Relaxed structures from a DFT study of CH3CCCCH3 adsorbed on Mo(110)

They can include metastable forms and reference structures, such as a clean host or a free molecule. Learned potentials proposed many of the starting structures, and made any amorphous part.

A slab (C5H6Mo64), relaxed in rev-vdW-DF2 with the first 32 atoms held:
75
Lattice="10.9074 0 0 -3.6358 10.2836 0 0 0 22.5" pbc="T T F"
Mo 0 0 6
Mo 2.727 0 6
Mo 5.454 0 6
Mo 8.181 0 6
Mo -0.909 2.571 6
Mo 1.818 2.571 6
Mo 4.545 2.571 6
Mo 7.272 2.571 6
Mo -1.818 5.142 6
Mo 0.909 5.142 6
Mo 3.636 5.142 6
Mo 6.363 5.142 6
Mo -2.727 7.713 6
Mo 0 7.713 6
Mo 2.727 7.713 6
Mo 5.454 7.713 6
Mo 0.909 1.285 8.226
Mo 3.636 1.285 8.226
Mo 6.363 1.285 8.226
Mo 9.089 1.285 8.226
Mo 0 3.856 8.226
Mo 2.727 3.856 8.226
Mo 5.454 3.856 8.226
Mo 8.181 3.856 8.226
Mo -0.909 6.427 8.226
Mo 1.818 6.427 8.226
Mo 4.545 6.427 8.226
Mo 7.272 6.427 8.226
Mo -1.818 8.998 8.226
Mo 0.909 8.998 8.226
Mo 3.636 8.998 8.226
Mo 6.363 8.998 8.226
Mo -0.905 2.577 10.447
Mo 7.285 2.584 10.44
Mo -0.918 10.262 10.438
Mo 5.435 0.004 10.496
Mo 10.904 0 10.455
Mo 1.809 2.575 10.471
Mo 4.553 2.575 10.483
Mo -1.813 5.148 10.463
Mo 0.905 5.148 10.453
Mo 3.646 5.134 10.484
Mo 6.375 5.145 10.453
Mo 0.007 7.708 10.461
Mo 2.725 7.712 10.468
Mo 5.457 7.706 10.455
Mo 8.178 7.705 10.465
Mo 4.556 10.278 10.453
Mo 0.848 1.301 12.613
Mo 9.09 1.27 12.61
Mo 8.181 3.839 12.584
Mo 0 3.866 12.604
Mo 4.543 6.417 12.611
Mo 7.249 6.386 12.592
Mo -0.883 6.459 12.598
Mo 1.825 6.47 12.6
Mo 3.732 8.933 12.594
Mo -1.814 9.003 12.574
Mo 6.38 8.988 12.612
Mo 6.47 1.212 12.66
Mo 3.477 1.29 12.663
Mo 5.424 3.785 12.698
Mo 2.678 3.918 12.658
Mo 0.965 9.075 12.692
C 4.972 1.989 13.997
C 4.997 0.54 14.162
C 3.932 2.976 14.204
H 1.246 9.011 15.379
H 2.503 3.95 15.531
C 1.301 10.11 15.497
C 3.366 3.267 15.579
H 5.845 0.039 16.086
H 4.051 0.136 16.076
H 3.031 2.341 16.076
H 4.135 3.748 16.207

A slab (C5H6Mo64), relaxed in rev-vdW-DF2 with the first 32 atoms held:
75
Lattice="10.9074 0 0 -3.6358 10.2836 0 0 0 22.5" pbc="T T F"
Mo 0 0 6
Mo 2.727 0 6
Mo 5.454 0 6
Mo 8.181 0 6
Mo -0.909 2.571 6
Mo 1.818 2.571 6
Mo 4.545 2.571 6
Mo 7.272 2.571 6
Mo -1.818 5.142 6
Mo 0.909 5.142 6
Mo 3.636 5.142 6
Mo 6.363 5.142 6
Mo -2.727 7.713 6
Mo 0 7.713 6
Mo 2.727 7.713 6
Mo 5.454 7.713 6
Mo 0.909 1.285 8.226
Mo 3.636 1.285 8.226
Mo 6.363 1.285 8.226
Mo 9.089 1.285 8.226
Mo 0 3.856 8.226
Mo 2.727 3.856 8.226
Mo 5.454 3.856 8.226
Mo 8.181 3.856 8.226
Mo -0.909 6.427 8.226
Mo 1.818 6.427 8.226
Mo 4.545 6.427 8.226
Mo 7.272 6.427 8.226
Mo -1.818 8.998 8.226
Mo 0.909 8.998 8.226
Mo 3.636 8.998 8.226
Mo 6.363 8.998 8.226
Mo 7.276 2.562 10.444
Mo -1.808 5.141 10.444
Mo 6.39 5.123 10.442
Mo 0.005 0.005 10.468
Mo 2.716 0.008 10.456
Mo 5.44 0.006 10.454
Mo -0.906 2.568 10.467
Mo 1.814 2.564 10.467
Mo 4.538 2.567 10.467
Mo 0.914 5.148 10.468
Mo 3.628 5.128 10.465
Mo -2.726 7.72 10.467
Mo -0.011 7.724 10.454
Mo 2.733 7.708 10.477
Mo 5.464 7.725 10.465
Mo 4.54 10.277 10.468
Mo 0.92 1.277 12.609
Mo 3.614 1.338 12.604
Mo 6.364 1.255 12.623
Mo 9.068 1.273 12.579
Mo 5.56 3.777 12.609
Mo 0.004 3.88 12.579
Mo 8.186 3.852 12.628
Mo 4.758 6.276 12.631
Mo -0.88 6.436 12.623
Mo 7.382 6.353 12.609
Mo -1.875 9.001 12.604
Mo 0.828 9.055 12.603
Mo 2.775 3.97 12.672
Mo 1.747 6.538 12.685
Mo 6.271 8.915 12.672
Mo 3.508 9.028 12.685
C 3.459 7.194 14.006
C 3.144 5.784 14.173
C 4.682 7.962 14.173
H 3.023 3.973 15.399
H 6.352 8.682 15.393
C 3.178 5.062 15.505
C 5.376 8.172 15.503
H 4.142 5.206 16.019
H 5.564 7.216 16.018
H 2.368 5.44 16.151
H 4.752 8.81 16.151
